Relaxed surfaces of SrCu2Sb2 (P4/nmm)

Miller indices refer to the conventional cell with roughly a = 4.5 Å, c = 10.7 Å. A slab's termination, or an adsorbate's site, needn't be the most stable one. Unless it was free, the lattice is the bulk crystal's, which may come from another functional.

A (112) slab (16 Cu, 16 Sb and 8 Sr atoms), relaxed in r2SCAN+rVV10:
40
Lattice="6.4104 0 0 0 12.5143 0 0 0 24.9877" pbc="T T F"
Sb 0 11.094 7.68
Sb 1.693 2.804 8.148
Sb 4.718 2.804 8.148
Cu 0 4.673 8.096
Sr 3.205 12.096 8.302
Sr 3.205 6.1 8.512
Sb 0 7.035 8.795
Cu 1.292 9.243 8.882
Cu 5.119 9.243 8.882
Cu 0 0.828 8.957
Cu 3.205 3.371 10.352
Sb 3.205 9.53 10.522
Cu 1.393 7.586 11.016
Cu 5.018 7.586 11.016
Sb 1.601 1.355 11.053
Sb 4.809 1.355 11.053
Sr 0 4.545 11.206
Sr 0 10.739 11.242
Sb 3.205 5.632 11.72
Cu 3.205 11.819 11.75
Cu 0 1.717 13.237
Sb 0 7.904 13.268
Sr 3.205 2.797 13.746
Sr 3.205 8.991 13.782
Sb 1.604 12.18 13.935
Sb 4.806 12.18 13.935
Cu 1.813 5.949 13.972
Cu 4.598 5.949 13.972
Sb 0 4.006 14.466
Cu 0 10.164 14.635
Cu 3.205 0.194 16.031
Cu 1.914 4.293 16.106
Cu 4.497 4.293 16.106
Sb 3.205 6.5 16.192
Sr 0 7.436 16.476
Sr 0 1.439 16.686
Sb 1.512 10.731 16.839
Sb 4.898 10.731 16.839
Cu 3.205 8.863 16.892
Sb 3.205 2.441 17.308

A (100) slab (12 Cu, 12 Sb and 6 Sr atoms), relaxed in r2SCAN+rVV10:
30
Lattice="4.5329 0 0 0 10.7478 0 0 0 26.7322" pbc="T T F"
Sb 3.4 5.364 7.401
Sb 1.133 1.312 7.52
Cu 1.133 3.934 7.703
Sr 1.133 8.168 7.803
Cu 3.4 0.221 8.17
Cu 1.133 0.046 9.847
Cu 3.4 6.728 9.753
Sr 3.4 2.701 9.906
Sb 1.133 5.377 9.869
Sb 3.4 9.305 10.086
Sb 3.4 5.406 12.141
Sb 1.133 1.407 12.161
Cu 1.133 3.989 12.257
Sr 1.133 8.123 12.299
Cu 3.4 0.002 12.357
Sr 3.4 2.624 14.434
Cu 1.133 10.746 14.375
Cu 3.4 6.759 14.476
Sb 1.133 5.342 14.591
Sb 3.4 9.34 14.571
Sb 1.133 1.443 16.646
Sr 1.133 8.047 16.826
Sb 3.4 5.37 16.863
Cu 3.4 10.701 16.885
Cu 1.133 4.02 16.979
Cu 1.133 10.527 18.562
Sr 3.4 2.579 18.929
Cu 3.4 6.814 19.029
Sb 3.4 9.436 19.212
Sb 1.133 5.384 19.331

A (111) slab (32 Cu, 32 Sb and 16 Sr atoms), relaxed in r2SCAN+rVV10:
80
Lattice="11.6645 0 0 -3.523 12.3274 0 0 0 27.6862" pbc="T T F"
Sb 3.469 2.494 7.719
Sb 0.758 12.037 7.728
Sb 9.592 6.072 7.983
Sb 7.859 12.246 8.138
Sr -0.024 3.284 8.512
Sr -1.803 9.526 8.51
Cu 2.068 0.585 8.908
Cu 0.117 6.701 8.98
Cu 4.024 4.222 9.573
Cu 2.136 10.867 9.589
Cu 8.638 4.454 9.735
Cu 7.919 6.954 9.711
Cu 9.675 0.789 9.808
Cu 6.864 10.595 9.792
Sr 6.22 1.782 10
Sr 4.505 7.952 10.052
Sb 6.227 5.132 10.282
Sb 4.477 11.266 10.339
Sb 1.938 5.571 10.377
Sb 1.07 8.62 10.377
Sb 2.662 2.404 10.752
Sb 0.01 11.687 10.754
Sb 9.812 2.829 11.296
Sb 8.056 8.942 11.293
Sr 0.278 0.075 11.736
Sr -1.444 6.257 11.655
Cu 0.582 3.578 11.832
Cu -1.146 9.596 11.829
Cu 8.607 0.63 12.287
Cu 7.627 4.05 12.254
Cu 6.837 6.756 12.288
Cu 5.868 10.173 12.31
Cu 2.28 7.318 12.438
Cu 4.029 1.15 12.705
Sr 4.378 4.579 13.064
Sr 2.613 10.754 13.085
Sb 4.674 7.994 13.327
Sb 6.437 1.852 13.352
Sb 1.041 5.299 13.768
Sb 0.161 8.38 13.765
Sb 1.816 2.185 13.918
Sb -0.827 11.431 13.921
Sb 8.085 5.631 14.335
Sb 6.325 11.817 14.359
Sr 10.144 2.904 14.622
Sr 8.386 9.057 14.601
Cu -1.172 6.334 14.982
Cu 0.577 0.166 15.248
Cu 7.684 0.728 15.398
Cu 6.895 3.434 15.433
Cu 5.914 6.853 15.399
Cu 5.131 9.638 15.376
Cu 2.275 3.905 15.854
Cu 0.48 10.215 15.857
Sr 4.301 1.226 16.031
Sr 2.579 7.409 15.951
Sb 4.71 4.655 16.39
Sb 2.943 10.869 16.393
Sb 0.195 5.079 16.935
Sb -0.676 8.124 16.932
Sb 0.919 1.913 17.31
Sb 6.522 8.545 17.347
Sb -1.736 11.191 17.309
Sb 8.294 2.351 17.405
Sr 6.494 11.859 17.634
Sr 8.301 5.702 17.687
Cu 4.847 6.695 17.878
Cu 4.135 9.216 17.894
Cu 6.602 0.529 17.975
Cu 5.884 3.03 17.952
Cu 10.498 3.261 18.113
Cu 8.862 8.943 18.097
Cu 2.74 0.783 18.706
Cu 0.789 6.898 18.778
Sr 2.881 4.199 19.174
Sr 1.137 10.285 19.176
Sb 3.139 7.565 19.548
Sb 4.93 1.411 19.704
Sb -0.612 4.989 19.968
Sb -1.423 7.774 19.958

A (110) slab (16 Cu, 16 Sb and 8 Sr atoms), relaxed in r2SCAN+rVV10:
40
Lattice="6.4104 0 0 0 10.7478 0 0 0 28.2209" pbc="T T F"
Sb 3.205 1.215 7.726
Sr 0 2.425 7.934
Cu 3.205 3.679 8.199
Sb 1.532 5.412 9.098
Sb 4.879 5.412 9.098
Cu 1.919 0.284 9.747
Cu 4.492 0.284 9.747
Cu 0 3.993 10.815
Cu 3.205 6.615 10.787
Sr 0 8.163 10.806
Sb 3.205 9.146 10.91
Sb 0 1.371 11.039
Sr 3.205 2.749 11.081
Sb 1.583 5.352 12.475
Sb 4.828 5.352 12.475
Cu 1.78 10.716 12.47
Cu 4.631 10.716 12.47
Sb 0 9.379 13.993
Sr 0 2.593 14.126
Cu 0 6.81 14.05
Sr 3.205 8.154 14.095
Sb 3.205 1.369 14.228
Cu 3.205 3.938 14.171
Sb 1.622 5.395 15.746
Sb 4.788 5.395 15.746
Cu 1.425 0.031 15.751
Cu 4.985 0.031 15.751
Sr 0 7.999 17.14
Sb 3.205 9.377 17.182
Sb 0 1.602 17.311
Sr 3.205 2.585 17.414
Cu 0 4.133 17.434
Cu 3.205 6.755 17.406
Cu 1.287 10.464 18.474
Cu 5.124 10.464 18.474
Sb 1.673 5.336 19.123
Sb 4.737 5.336 19.123
Cu 0 7.069 20.022
Sr 3.205 8.323 20.287
Sb 0 9.532 20.495
